Relaxed structures from a DFT study of N on O's site in amorphous In-Ga oxide (In:Ga = 1:5)

They can include metastable forms and reference structures, such as a clean host or a free molecule. Learned potentials proposed many of the starting structures, and made any amorphous part.

A periodic cell (Ga60In12NO107, charge -1), relaxed in HSE06:
180
Lattice="13.0556 0 0 0 13.0556 0 0 0 13.0556" pbc="T T T"
O 11.562 5.101 0.185
In 7.809 7.795 0.156
Ga 11.313 7.081 0.312
O 11.359 9.212 0.285
O 9.327 11.775 0.254
O 9.529 6.609 0.538
Ga 0.302 4.681 0.614
In 1.974 7.633 0.748
Ga 4.482 9.255 0.739
O 0.061 2.799 0.787
O 5.838 3.33 0.885
O 4.57 0.633 0.953
Ga 4.182 2.413 1.048
O 2.077 5.481 1.024
Ga 5.57 5.127 1.12
O 7.139 5.972 1.213
O 3.816 10.92 1.242
O 9.209 3.742 1.331
O 8.58 9.333 1.324
O 6.556 12.093 1.345
O 12.555 11.198 1.639
O 10.159 0.693 1.736
Ga 1.605 11.013 1.722
Ga 8.757 5.456 1.783
O 3.721 8.089 1.914
O 1.128 9.197 1.995
Ga 12.261 9.317 2.004
Ga 4.851 12.227 2.061
O 11.646 7.487 2.168
In 8.486 12.167 2.191
O 0.008 0.664 2.329
O 3.116 3.111 2.321
Ga 11.565 12.628 2.547
Ga 2.815 4.933 2.649
O 4.607 5.576 2.606
Ga 0.035 2.522 2.66
O 0.305 4.45 2.669
O 6.439 8.14 2.714
In 9.355 2.313 2.853
Ga 7.893 9.131 3.037
O 10.247 11.412 3.14
Ga 4.886 7.352 3.151
O 2.032 11.901 3.244
O 9.298 5.908 3.48
O 8.124 0.77 3.556
O 11.354 2.736 3.58
Ga 10.578 7.262 3.614
O 7.619 10.843 3.616
O 1.456 6.835 3.674
O 7.665 3.693 3.803
O 9.487 8.711 3.942
O 12.226 9.437 3.929
O 4.758 11.859 3.855
Ga 0.89 0.178 3.994
O 1.331 2.008 4.058
Ga 0.257 5.591 4.121
O 4.766 2.068 4.309
Ga 3.053 2.691 4.391
Ga 10.577 10.156 4.446
O 2.829 4.578 4.495
In 1.107 8.677 4.46
O 12.164 12.772 4.468
Ga 6.19 11.019 4.73
Ga 6.147 3.1 4.779
O 11.745 6.47 4.81
O 4.131 7.242 4.831
Ga 8.527 4.931 4.871
Ga 3.178 11.543 4.879
O 2.812 9.701 5.067
Ga 11.593 3.449 5.24
Ga 7.952 0.504 5.332
O 5.919 9.368 5.286
O 9.817 3.843 5.634
O 0.094 4.349 5.55
O 5.54 4.648 5.584
O 1.878 12.712 5.571
Ga 3.874 5.621 5.768
Ga 4.321 8.796 5.845
O 7.396 2.17 6.046
O 6.856 12.249 5.95
Ga 11.225 12.728 6.027
O 9.638 0.668 6.101
O 10.585 10.984 6.094
O 7.952 5.875 6.308
O 0.348 8.229 6.439
O 2.652 2.661 6.48
Ga 11.792 7.359 6.495
O 10.261 8.392 6.49
O 4.161 11.62 6.549
O 11.488 2.374 6.732
Ga 9.585 2.417 6.832
Ga 1.367 3.943 6.865
O 2.306 5.475 6.998
Ga 6.32 5.436 7.195
Ga 1.289 12.393 7.247
O 5.094 1.278 7.345
Ga 5.635 12.581 7.345
O 12.614 13.024 7.26
N 4.714 6.413 7.458
O 4.397 9.06 7.667
Ga 10.31 9.962 7.677
O 11.148 6.263 7.793
In 9.055 7.01 7.786
Ga 3.397 1.717 7.866
Ga 6.86 2.082 7.869
O 1.796 10.772 7.889
Ga 12.565 1.713 8.043
O 6.131 3.769 8.139
Ga 3.661 10.653 8.24
O 7.258 0.33 8.389
O 8.759 2.6 8.435
O 0.589 3.19 8.411
In 0.785 9.007 8.355
O 1.938 0.623 8.461
Ga 3.135 6.217 8.505
O 11.82 9.446 8.638
O 7.034 6.576 8.689
Ga 5.507 7.818 8.66
O 9.032 8.988 8.66
O 10.071 11.729 8.666
O 5.028 11.781 8.896
O 2.262 7.747 8.988
O 11.454 1.199 9.347
Ga 8.539 12.558 9.388
O 3.961 2.357 9.537
O 9.336 5.765 9.499
Ga 4.961 3.943 9.553
Ga 11.224 5.837 9.621
O 0.127 5.788 9.732
O 6.339 9.19 9.746
O 3.432 4.916 9.818
Ga 11.252 12.447 9.994
O 3.4 10.182 10.128
In 9.984 2.484 10.174
Ga 0.202 3.903 10.226
O 11.388 4.021 10.189
O 4.513 7.423 10.234
Ga 8.129 9.438 10.153
Ga 1.261 0.462 10.263
Ga 5.828 10.918 10.28
O 7.678 11.26 10.321
O 0.043 12.168 10.326
Ga 7.776 5.424 10.351
Ga 11.655 9.077 10.46
O 0.472 8.836 10.594
O 9.552 0.357 10.731
O 6.332 4.207 10.745
Ga 2.938 8.42 10.667
O 0.5 2.01 10.956
O 11.356 7.301 10.961
O 2.837 0.156 11.148
Ga 0.397 6.97 11.148
Ga 3.989 1.564 11.215
O 11.071 10.703 11.16
O 5.769 1.305 11.547
O 8.775 3.92 11.529
O 7.229 6.727 11.488
O 2.231 6.933 11.639
Ga 5.469 7.102 11.718
O 8.871 8.996 11.732
O 0.917 4.479 11.857
In 2.926 4.918 11.929
O 5.33 11.615 11.898
In 3.243 11.282 11.962
O 10.686 2.299 12.297
In 7.048 2.864 12.268
O 3.518 2.895 12.405
O 11.726 0.097 12.532
Ga 12.508 1.756 12.488
O 3.097 9.135 12.504
In 12.595 11.291 12.477
O 4.659 5.792 12.719
Ga 6.266 -0.001 12.826
Ga 9.786 0.473 12.786
Ga 10.191 4.001 12.801
O 5.845 8.556 12.832
O 7.929 1.07 12.961
O 0.09 7.075 13.018
Ga 9.705 10.047 12.989
O 1.49 11.492 13.008
